Relaxed structures: amorphous Al0.8Sc0.2O1.29N0.14 on GaN

The learned potential PET-MAD made the insulator by melting and quenching. DFT then relaxed each cell, the stacks only partly.

A periodic stack with two interfaces, and hydrogen caps where the channel is cut (Al40Ga120H18N128O72Sc10), relaxed in r2SCAN:
388
Lattice="9.5674 5.5237 0 -9.5674 5.5237 0 0 0 45.4279" pbc="T T T"
Ga 1.573 2.732 0.009
Ga 4.765 2.782 0.017
Ga -9.535 5.532 0.027
Ga 3.176 5.509 -0.001
Ga -3.162 5.569 -0.001
Ga -1.609 8.31 0.049
Ga 1.572 8.28 0.086
Ga 6.461 5.6 0.151
N -0.079 1.841 0.622
N -3.248 1.925 0.638
N -7.916 4.621 0.639
N -4.748 4.624 0.603
N -1.575 4.625 0.588
N 4.816 4.641 0.599
N -0.031 7.328 0.635
N 3.195 7.368 0.599
N 3.205 1.863 0.686
N 1.602 4.594 0.668
N -3.193 7.397 0.655
N -1.537 10.132 0.718
Ga -0.017 1.843 2.577
Ga 3.191 1.842 2.603
Ga -3.198 1.869 2.587
Ga -7.96 4.612 2.59
Ga -4.782 4.604 2.566
Ga -1.589 4.604 2.563
Ga 1.592 4.601 2.597
Ga 4.783 4.604 2.586
Ga -3.191 7.369 2.602
Ga -0.008 7.352 2.594
Ga 3.199 7.366 2.576
Ga -1.578 10.126 2.636
N 0 0 3.237
N -4.784 2.762 3.237
N -1.595 2.762 3.237
N 1.595 2.762 3.237
N 4.784 2.762 3.237
N -6.378 5.524 3.237
N -3.189 5.524 3.237
N 0 5.524 3.237
N 3.189 5.524 3.237
N 6.378 5.524 3.237
N -1.595 8.286 3.237
N 1.595 8.286 3.237
Ga 0 0 5.194
Ga -4.784 2.762 5.194
Ga -1.595 2.762 5.194
Ga 1.595 2.762 5.194
Ga 4.784 2.762 5.194
Ga -6.378 5.524 5.194
Ga -3.189 5.524 5.194
Ga 0 5.524 5.194
Ga 3.189 5.524 5.194
Ga 6.378 5.524 5.194
Ga -1.595 8.286 5.194
Ga 1.595 8.286 5.194
N -3.189 1.841 5.835
N 0 1.841 5.835
N 3.189 1.841 5.835
N -7.973 4.603 5.835
N -4.784 4.603 5.835
N -1.595 4.603 5.835
N 1.595 4.603 5.835
N 4.784 4.603 5.835
N 7.973 4.603 5.835
N -3.189 7.365 5.835
N 0 7.365 5.835
N 3.189 7.365 5.835
Ga -3.189 1.841 7.792
Ga 0 1.841 7.792
Ga 3.189 1.841 7.792
Ga -7.973 4.603 7.792
Ga -4.784 4.603 7.792
Ga -1.595 4.603 7.792
Ga 1.595 4.603 7.792
Ga 4.784 4.603 7.792
Ga 7.973 4.603 7.792
Ga -3.189 7.365 7.792
Ga 0 7.365 7.792
Ga 3.189 7.365 7.792
N 0 0 8.432
N -4.784 2.762 8.432
N -1.595 2.762 8.432
N 1.595 2.762 8.432
N 4.784 2.762 8.432
N -6.378 5.524 8.432
N -3.189 5.524 8.432
N 0 5.524 8.432
N 3.189 5.524 8.432
N 6.378 5.524 8.432
N -1.595 8.286 8.432
N 1.595 8.286 8.432
Ga 0 0 10.389
Ga -4.784 2.762 10.389
Ga -1.595 2.762 10.389
Ga 1.595 2.762 10.389
Ga 4.784 2.762 10.389
Ga -6.378 5.524 10.389
Ga -3.189 5.524 10.389
Ga 0 5.524 10.389
Ga 3.189 5.524 10.389
Ga 6.378 5.524 10.389
Ga -1.595 8.286 10.389
Ga 1.595 8.286 10.389
N -3.189 1.841 11.029
N 0 1.841 11.029
N 3.189 1.841 11.029
N -7.973 4.603 11.029
N -4.784 4.603 11.029
N -1.595 4.603 11.029
N 1.595 4.603 11.029
N 4.784 4.603 11.029
N 7.973 4.603 11.029
N -3.189 7.365 11.029
N 0 7.365 11.029
N 3.189 7.365 11.029
H -3.189 1.841 12.049
H 0 1.841 12.049
H 3.189 1.841 12.049
H -7.973 4.603 12.049
H -1.595 4.603 12.049
H 4.784 4.603 12.049
H -3.189 7.365 12.049
H 0 7.365 12.049
H 3.189 7.365 12.049
H -3.189 1.841 16.009
H 0 1.841 16.009
H 3.189 1.841 16.009
H -7.973 4.603 16.009
H -1.595 4.603 16.009
H 4.784 4.603 16.009
H -3.189 7.365 16.009
H 0 7.365 16.009
H 3.189 7.365 16.009
N -3.189 1.841 17.029
N 0 1.841 17.029
N 3.189 1.841 17.029
N -7.973 4.603 17.029
N -4.784 4.603 17.029
N -1.595 4.603 17.029
N 1.595 4.603 17.029
N 4.784 4.603 17.029
N 7.973 4.603 17.029
N -3.189 7.365 17.029
N 0 7.365 17.029
N 3.189 7.365 17.029
Ga 0 0 17.669
Ga -4.784 2.762 17.669
Ga -1.595 2.762 17.669
Ga 1.595 2.762 17.669
Ga 4.784 2.762 17.669
Ga -6.378 5.524 17.669
Ga -3.189 5.524 17.669
Ga 0 5.524 17.669
Ga 3.189 5.524 17.669
Ga 6.378 5.524 17.669
Ga -1.595 8.286 17.669
Ga 1.595 8.286 17.669
N 0 0 19.626
N -4.784 2.762 19.626
N -1.595 2.762 19.626
N 1.595 2.762 19.626
N 4.784 2.762 19.626
N -6.378 5.524 19.626
N -3.189 5.524 19.626
N 0 5.524 19.626
N 3.189 5.524 19.626
N 6.378 5.524 19.626
N -1.595 8.286 19.626
N 1.595 8.286 19.626
Ga -3.189 1.841 20.266
Ga 0 1.841 20.266
Ga 3.189 1.841 20.266
Ga -7.973 4.603 20.266
Ga -4.784 4.603 20.266
Ga -1.595 4.603 20.266
Ga 1.595 4.603 20.266
Ga 4.784 4.603 20.266
Ga 7.973 4.603 20.266
Ga -3.189 7.365 20.266
Ga 0 7.365 20.266
Ga 3.189 7.365 20.266
N -3.189 1.841 22.223
N 0 1.841 22.223
N 3.189 1.841 22.223
N -7.973 4.603 22.223
N -4.784 4.603 22.223
N -1.595 4.603 22.223
N 1.595 4.603 22.223
N 4.784 4.603 22.223
N 7.973 4.603 22.223
N -3.189 7.365 22.223
N 0 7.365 22.223
N 3.189 7.365 22.223
Ga 0 0 22.863
Ga -4.784 2.762 22.863
Ga -1.595 2.762 22.863
Ga 1.595 2.762 22.863
Ga 4.784 2.762 22.863
Ga -6.378 5.524 22.863
Ga -3.189 5.524 22.863
Ga 0 5.524 22.863
Ga 3.189 5.524 22.863
Ga 6.378 5.524 22.863
Ga -1.595 8.286 22.863
Ga 1.595 8.286 22.863
N 0 0 24.82
N -4.784 2.762 24.82
N -1.595 2.762 24.82
N 1.595 2.762 24.82
N 4.784 2.762 24.82
N -6.378 5.524 24.82
N -3.189 5.524 24.82
N 0 5.524 24.82
N 3.189 5.524 24.82
N 6.378 5.524 24.82
N -1.595 8.286 24.82
N 1.595 8.286 24.82
Ga -0.003 1.84 25.446
Ga 4.78 4.606 25.433
Ga -3.189 1.844 25.459
Ga -4.794 4.601 25.481
Ga -1.593 4.6 25.517
Ga 1.591 4.609 25.476
Ga -6.386 7.357 25.459
Ga -3.173 7.363 25.477
Ga 0.005 7.372 25.484
Ga 3.193 7.375 25.489
Ga -1.59 10.121 25.454
Ga 1.595 10.123 25.468
N -0.005 1.827 27.364
N -4.816 4.588 27.427
N 1.584 4.628 27.428
N 4.773 4.596 27.361
N -6.395 7.35 27.396
N 6.379 7.345 27.398
N -3.143 7.359 27.449
N 0.018 7.386 27.438
N -1.591 10.108 27.397
N 1.578 10.106 27.398
N -1.602 4.588 27.537
N 3.212 7.385 27.463
Ga -4.798 8.271 27.943
Ga 1.581 2.755 28.009
Ga -9.556 5.522 28.001
Ga 3.201 5.525 28.03
Ga 6.369 5.491 27.963
Ga -1.585 2.696 28.097
Ga -4.735 2.763 28.091
Ga -6.423 5.519 28.12
Ga -3.246 5.511 28.086
Ga 0.004 5.563 28.123
Ga -1.55 8.303 28.105
Ga 1.617 8.306 28.106
O 4.817 2.814 29.76
O 1.169 2.87 29.779
O 6.417 5.306 29.835
O -1.622 2.212 29.886
O -6.705 5.515 29.881
O 3.346 5.511 29.876
O -3.689 5.61 29.896
O 9.43 5.562 29.859
O -4.421 2.681 29.974
O 0.176 5.929 29.951
O 1.669 8.306 30.005
O -1.248 8.531 30.031
Al 7.996 4.737 30.626
Al 0.033 1.782 30.7
Al 4.613 4.398 30.838
Al 6.527 7.052 30.867
Al -3.964 7.163 30.869
Al 0.162 7.513 30.878
Sc 1.398 4.583 31.01
Al -7.56 4.657 31.142
Sc 3.383 7.377 31.139
Al -4.242 4.286 31.231
O 3.148 3.801 31.724
O 5.017 6.147 31.749
O -5.959 3.852 31.758
O 1.228 0.824 31.913
O -0.075 3.305 31.87
O -3.778 8.728 31.853
O -3.066 3.036 32.086
N 7.773 5.954 32.063
O 1.734 6.535 32.101
O -3.728 5.918 32.211
O 0.669 9.218 32.159
O -0.923 7.033 32.429
Al -1.487 3.29 32.948
Sc 2.238 2.543 33.022
Sc -0.185 0.196 33.318
Al -2.341 6.224 33.291
Al 0.006 8.185 33.47
Sc 5.849 6.269 33.614
Al -4.138 8.536 33.553
Al 2.024 5.986 33.825
O 1.615 4.287 33.87
O -5.573 7.625 33.867
O -0.867 2.095 34.075
O -2.08 4.603 34.098
O 3.736 6.579 34.095
O -2.813 7.613 34.254
O -0.775 9.456 34.397
O 5.954 4.464 34.457
O 1.595 1.347 34.618
O 0.738 7.079 34.706
Al 0.392 2.41 35.316
Al -2.245 9.054 35.359
Al -3.022 3.935 35.691
Sc -5.96 6.709 35.678
Al 4.091 7.274 35.715
N 6.019 7.549 35.718
O 3.277 8.764 35.988
O -4.031 5.425 36.055
O 1.201 3.62 36.43
Al -0.063 7.263 36.369
O -1.842 7.464 36.509
O 3.985 2.851 36.597
O 3.184 5.918 36.584
O 7.493 4.761 36.736
N -0.605 1.853 36.772
Al 2.87 4.12 36.874
Al 7.294 6.604 36.871
O -1.866 4.481 37.091
O -7.327 6.035 37.074
O 0.32 8.824 37.096
Al -2.832 6.112 37.198
Sc 2.297 9.528 37.401
O 0.398 5.987 37.464
Al -0.213 3.655 37.58
Al 0.781 1.113 37.798
Al 2.034 6.275 37.958
Al -0.977 9.623 38.047
O 2.506 4.68 38.601
O 2.356 7.816 38.621
O -3.711 6.646 38.699
O 7.222 6.494 38.758
O -5.948 4.532 39.006
N 0.167 10.792 39.03
N 0.544 2.54 39.056
O -2.035 8.683 39.165
Al -3.932 8.371 39.528
O 4.989 4.577 39.632
Al -5.09 5.904 39.629
Al -0.805 1.335 39.711
O -5.795 7.577 39.809
O 5.085 7.756 39.818
Al 3.486 8.371 39.847
Al 5.845 6.228 39.878
Al 1.993 2.355 40.232
Al 3.272 4.859 40.161
Al 1.147 10.169 40.537
Al -1.521 7.888 40.701
O 3.04 6.424 40.834
O -1.224 6.24 41.121
O 2.271 3.835 41.232
O -7.94 6.341 41.169
O -1.174 1.826 41.304
O -3.281 8.114 41.26
O -0.263 9.118 41.293
N 2.56 9.14 41.318
O -4.64 5.511 41.352
O 6.272 5.82 41.538
Al -5.726 4.409 42.376
Al -2.301 1.454 42.549
Sc -1.574 4.922 42.483
Sc 2.801 7.32 42.551
Sc 6.354 4.104 42.707
Al -4.444 6.707 42.752
Al 1.731 4.234 42.928
Al -7.815 6.494 42.957
Al 0.041 9.168 43.03
O 4.313 8.488 43.426
O -2.103 2.973 43.505
O 0.166 5.12 43.478
N -6.108 5.838 43.475
N 1.535 2.61 43.61
O -9.12 5.316 43.566
O 2.905 5.454 43.569
O -3.068 5.829 43.557
O -4.534 8.326 43.575
O -1.556 8.695 43.627
O 1.269 8.112 43.683
O 6.956 5.746 43.82
Ga -4.823 2.821 45.303
Ga -1.655 2.795 45.326
Ga 0.048 5.488 45.368
Ga -6.311 5.58 45.362

A periodic stack with two interfaces, and hydrogen caps where the channel is cut (Al40Ga120H18N128O72Sc10), relaxed in r2SCAN:
388
Lattice="9.5674 5.5237 0 -9.5674 5.5237 0 0 0 45.4948" pbc="T T T"
Ga -1.637 2.717 0.031
Ga 0.014 5.509 0.03
Ga 6.394 5.471 0.036
Ga 3.155 5.584 -0.004
Ga -1.59 8.234 0.004
Ga 1.6 2.792 0.054
Ga -6.441 5.482 0.098
Ga -4.808 8.251 0.137
N -0.002 1.858 0.628
N -1.601 4.586 0.613
N 4.742 4.606 0.626
N -3.203 7.301 0.641
N -0.014 7.339 0.637
N 6.311 7.322 0.635
N 3.138 7.406 0.632
N -4.825 4.561 0.651
N 1.602 4.627 0.686
N -6.406 7.332 0.667
N -1.58 10.08 0.664
N 1.527 10.129 0.667
Ga 0.001 1.838 2.586
Ga -4.788 4.593 2.599
Ga -1.593 4.604 2.583
Ga 1.597 4.612 2.614
Ga 4.776 4.614 2.595
Ga -6.386 7.358 2.622
Ga -3.182 7.352 2.599
Ga 0.004 7.367 2.585
Ga 3.18 7.379 2.578
Ga 6.362 7.361 2.591
Ga -1.584 10.12 2.598
Ga 1.578 10.122 2.592
N 0 0 3.237
N -4.784 2.762 3.237
N -1.595 2.762 3.237
N 1.595 2.762 3.237
N 4.784 2.762 3.237
N -6.378 5.524 3.237
N -3.189 5.524 3.237
N 0 5.524 3.237
N 3.189 5.524 3.237
N 6.378 5.524 3.237
N -1.595 8.286 3.237
N 1.595 8.286 3.237
Ga 0 0 5.194
Ga -4.784 2.762 5.194
Ga -1.595 2.762 5.194
Ga 1.595 2.762 5.194
Ga 4.784 2.762 5.194
Ga -6.378 5.524 5.194
Ga -3.189 5.524 5.194
Ga 0 5.524 5.194
Ga 3.189 5.524 5.194
Ga 6.378 5.524 5.194
Ga -1.595 8.286 5.194
Ga 1.595 8.286 5.194
N -3.189 1.841 5.835
N 0 1.841 5.835
N 3.189 1.841 5.835
N -7.973 4.603 5.835
N -4.784 4.603 5.835
N -1.595 4.603 5.835
N 1.595 4.603 5.835
N 4.784 4.603 5.835
N 7.973 4.603 5.835
N -3.189 7.365 5.835
N 0 7.365 5.835
N 3.189 7.365 5.835
Ga -3.189 1.841 7.792
Ga 0 1.841 7.792
Ga 3.189 1.841 7.792
Ga -7.973 4.603 7.792
Ga -4.784 4.603 7.792
Ga -1.595 4.603 7.792
Ga 1.595 4.603 7.792
Ga 4.784 4.603 7.792
Ga 7.973 4.603 7.792
Ga -3.189 7.365 7.792
Ga 0 7.365 7.792
Ga 3.189 7.365 7.792
N 0 0 8.432
N -4.784 2.762 8.432
N -1.595 2.762 8.432
N 1.595 2.762 8.432
N 4.784 2.762 8.432
N -6.378 5.524 8.432
N -3.189 5.524 8.432
N 0 5.524 8.432
N 3.189 5.524 8.432
N 6.378 5.524 8.432
N -1.595 8.286 8.432
N 1.595 8.286 8.432
Ga 0 0 10.389
Ga -4.784 2.762 10.389
Ga -1.595 2.762 10.389
Ga 1.595 2.762 10.389
Ga 4.784 2.762 10.389
Ga -6.378 5.524 10.389
Ga -3.189 5.524 10.389
Ga 0 5.524 10.389
Ga 3.189 5.524 10.389
Ga 6.378 5.524 10.389
Ga -1.595 8.286 10.389
Ga 1.595 8.286 10.389
N -3.189 1.841 11.029
N 0 1.841 11.029
N 3.189 1.841 11.029
N -7.973 4.603 11.029
N -4.784 4.603 11.029
N -1.595 4.603 11.029
N 1.595 4.603 11.029
N 4.784 4.603 11.029
N 7.973 4.603 11.029
N -3.189 7.365 11.029
N 0 7.365 11.029
N 3.189 7.365 11.029
H -3.189 1.841 12.049
H 0 1.841 12.049
H 3.189 1.841 12.049
H -7.973 4.603 12.049
H -1.595 4.603 12.049
H 4.784 4.603 12.049
H -3.189 7.365 12.049
H 0 7.365 12.049
H 3.189 7.365 12.049
H -3.189 1.841 16.009
H 0 1.841 16.009
H 3.189 1.841 16.009
H -7.973 4.603 16.009
H -1.595 4.603 16.009
H 4.784 4.603 16.009
H -3.189 7.365 16.009
H 0 7.365 16.009
H 3.189 7.365 16.009
N -3.189 1.841 17.029
N 0 1.841 17.029
N 3.189 1.841 17.029
N -7.973 4.603 17.029
N -4.784 4.603 17.029
N -1.595 4.603 17.029
N 1.595 4.603 17.029
N 4.784 4.603 17.029
N 7.973 4.603 17.029
N -3.189 7.365 17.029
N 0 7.365 17.029
N 3.189 7.365 17.029
Ga 0 0 17.669
Ga -4.784 2.762 17.669
Ga -1.595 2.762 17.669
Ga 1.595 2.762 17.669
Ga 4.784 2.762 17.669
Ga -6.378 5.524 17.669
Ga -3.189 5.524 17.669
Ga 0 5.524 17.669
Ga 3.189 5.524 17.669
Ga 6.378 5.524 17.669
Ga -1.595 8.286 17.669
Ga 1.595 8.286 17.669
N 0 0 19.626
N -4.784 2.762 19.626
N -1.595 2.762 19.626
N 1.595 2.762 19.626
N 4.784 2.762 19.626
N -6.378 5.524 19.626
N -3.189 5.524 19.626
N 0 5.524 19.626
N 3.189 5.524 19.626
N 6.378 5.524 19.626
N -1.595 8.286 19.626
N 1.595 8.286 19.626
Ga -3.189 1.841 20.266
Ga 0 1.841 20.266
Ga 3.189 1.841 20.266
Ga -7.973 4.603 20.266
Ga -4.784 4.603 20.266
Ga -1.595 4.603 20.266
Ga 1.595 4.603 20.266
Ga 4.784 4.603 20.266
Ga 7.973 4.603 20.266
Ga -3.189 7.365 20.266
Ga 0 7.365 20.266
Ga 3.189 7.365 20.266
N -3.189 1.841 22.223
N 0 1.841 22.223
N 3.189 1.841 22.223
N -7.973 4.603 22.223
N -4.784 4.603 22.223
N -1.595 4.603 22.223
N 1.595 4.603 22.223
N 4.784 4.603 22.223
N 7.973 4.603 22.223
N -3.189 7.365 22.223
N 0 7.365 22.223
N 3.189 7.365 22.223
Ga 0 0 22.863
Ga -4.784 2.762 22.863
Ga -1.595 2.762 22.863
Ga 1.595 2.762 22.863
Ga 4.784 2.762 22.863
Ga -6.378 5.524 22.863
Ga -3.189 5.524 22.863
Ga 0 5.524 22.863
Ga 3.189 5.524 22.863
Ga 6.378 5.524 22.863
Ga -1.595 8.286 22.863
Ga 1.595 8.286 22.863
N 0 0 24.82
N -4.784 2.762 24.82
N -1.595 2.762 24.82
N 1.595 2.762 24.82
N 4.784 2.762 24.82
N -6.378 5.524 24.82
N -3.189 5.524 24.82
N 0 5.524 24.82
N 3.189 5.524 24.82
N 6.378 5.524 24.82
N -1.595 8.286 24.82
N 1.595 8.286 24.82
Ga 0.001 7.364 25.444
Ga -3.179 1.839 25.453
Ga 0.006 1.852 25.49
Ga -4.774 4.624 25.484
Ga -1.6 4.613 25.454
Ga 1.605 4.594 25.465
Ga 4.797 4.609 25.492
Ga 7.964 4.61 25.458
Ga -6.373 7.364 25.485
Ga -3.184 7.364 25.475
Ga 3.184 7.356 25.454
Ga 1.592 10.126 25.459
N -3.157 1.874 27.399
N -1.587 4.649 27.367
N 1.66 4.572 27.394
N 7.951 4.639 27.386
N -6.332 7.351 27.434
N -3.141 7.389 27.419
N 0.023 7.362 27.37
N 3.203 7.351 27.41
N 1.58 10.115 27.391
N 0.018 1.879 27.472
N 4.851 4.633 27.455
N -4.739 4.653 27.458
Ga -4.767 2.783 27.92
Ga -1.578 2.844 28.028
Ga 0.06 5.513 27.992
Ga 9.547 5.518 28.028
Ga -1.54 8.32 28.009
Ga 1.588 8.261 28.007
Ga 1.644 2.757 28.121
Ga -6.39 5.51 28.079
Ga 3.22 5.504 28.077
Ga 6.427 5.587 28.125
Ga -4.717 8.287 28.059
Ga -3.124 5.584 28.151
O -1.973 3.241 29.85
O 0.091 5.312 29.758
O 9.397 5.492 29.832
O 4.714 8.231 29.811
O -1.335 8.533 29.815
O -6.651 5.1 29.861
O 3.302 5.17 29.896
O 1.685 8.056 29.898
O -4.636 8.318 29.918
O 2.012 2.51 29.95
O -2.783 5.856 29.988
O 6.683 6.106 29.983
Al -3.275 2.245 30.523
Al -1.375 4.877 30.53
Al 3.196 9.008 30.484
Al 3.402 3.488 30.552
Al 0.084 8.242 30.871
Sc -8.218 6.298 31.031
Al 8.061 5.407 31.051
Sc -2.918 7.762 31.114
Sc 3.076 6.219 31.659
O -0.853 6.995 31.768
O 0.631 9.555 31.898
O -0.76 1.275 31.95
O 7.167 4.199 32.003
O 3.394 3.786 32.24
O -0.916 4.349 32.189
N 3.317 8.458 32.189
O -3.201 2.55 32.287
N -7.074 6.01 32.619
Al -1.394 2.7 32.723
O 1.601 5.773 32.789
O -3.954 7.656 32.817
Al -0.148 5.871 32.923
Al 2.088 9.757 32.877
O 4.437 6.163 33.184
Al 4.753 7.94 33.243
Sc 3.359 2.08 33.432
Sc 6.146 3.745 33.726
Sc 2.913 5.048 34.329
O 1.718 3.247 34.394
O -2.28 5.461 34.375
O -0.008 6.888 34.429
O -1.28 2.888 34.504
O 2.115 9.373 34.606
N -4.541 3.321 34.881
O 4.391 3.625 34.87
Al -2.753 3.929 35.037
Al -1.659 6.871 35.107
Al 1.351 7.764 35.246
O -2.196 8.528 35.219
Al -5.93 4.64 35.293
O -5.765 6.4 35.325
Al 0.351 2.969 35.42
N 2.796 6.692 35.653
Al 4.165 2.433 36.153
Al 4.154 7.745 36.324
O 0.423 1.628 36.569
O 0.413 4.382 36.623
O 0.419 8.653 36.551
O -2.355 4.007 36.739
O -6.24 3.882 36.94
O -1.409 6.725 36.873
O 7.606 5 37.02
Al -1.459 8.661 36.992
O 2.713 2.842 37.128
Al -1.063 5.093 37.339
O -4.168 7.95 37.332
Al -0.614 0.557 37.492
Al 1.641 9.426 37.559
N 5.23 7.388 37.84
Al 1.683 4.137 37.868
Al 1.79 1.464 38.043
Al 6.408 5.938 38.072
Al -2.643 3.106 38.232
O -1.779 1.555 38.419
N -8.72 5.353 38.373
O -1.264 8.718 38.822
O -1.137 4.293 38.892
Al -4.891 7.678 38.862
O 1.856 5.452 38.999
O -6.245 6.45 39.008
O 2.045 8.447 38.997
O 1.242 2.835 39.119
O -3.669 4.103 39.262
Sc 4.206 8.546 39.34
O 6.056 4.823 39.363
O 3.882 3.582 39.609
O -3.454 7.154 39.801
Al 1.796 6.926 39.907
Al -2.534 8.958 40.02
Sc 0.261 9.525 40.022
Al 2.29 3.436 40.442
Al -3.422 5.473 40.432
Al -0.723 4.02 40.557
Al 4.85 4.713 40.725
Al -6.537 5.849 40.697
O 3.285 7.214 40.871
O 0.407 7.447 40.868
O -1.355 10.084 41.129
N -5.051 4.928 41.224
O -1.632 2.643 41.322
O -7.925 4.89 41.292
O 0.89 4.249 41.354
O 2.747 1.901 41.454
O 5.905 3.448 41.479
N -1.841 5.267 41.499
O 5.472 6.155 41.715
O 3.313 4.335 41.838
Sc 7.661 6.261 42.244
Sc -0.665 6.787 42.372
Al 4.028 6.874 42.458
Al -2.208 3.845 42.648
Al 3.449 2.775 42.766
Al 1.729 4.773 42.892
Al -5.073 4.502 42.959
Al 1.386 10.21 43.016
Al -3.169 8.983 43.109
O 4.465 8.285 43.51
O 0.038 0.147 43.598
O 2.961 5.955 43.642
O -1.838 7.954 43.639
O 1.21 8.575 43.631
O -1.859 2.52 43.744
O -3.449 4.823 43.7
O -6.527 5.263 43.721
O 0.243 5.485 43.665
O 2.074 3.228 43.799
O 6.665 5.071 43.756
O -4.685 8.217 43.762
Ga 9.523 5.541 45.44
Ga 1.533 8.303 45.403
Ga 4.734 8.253 45.441
Ga -3.227 5.442 45.478
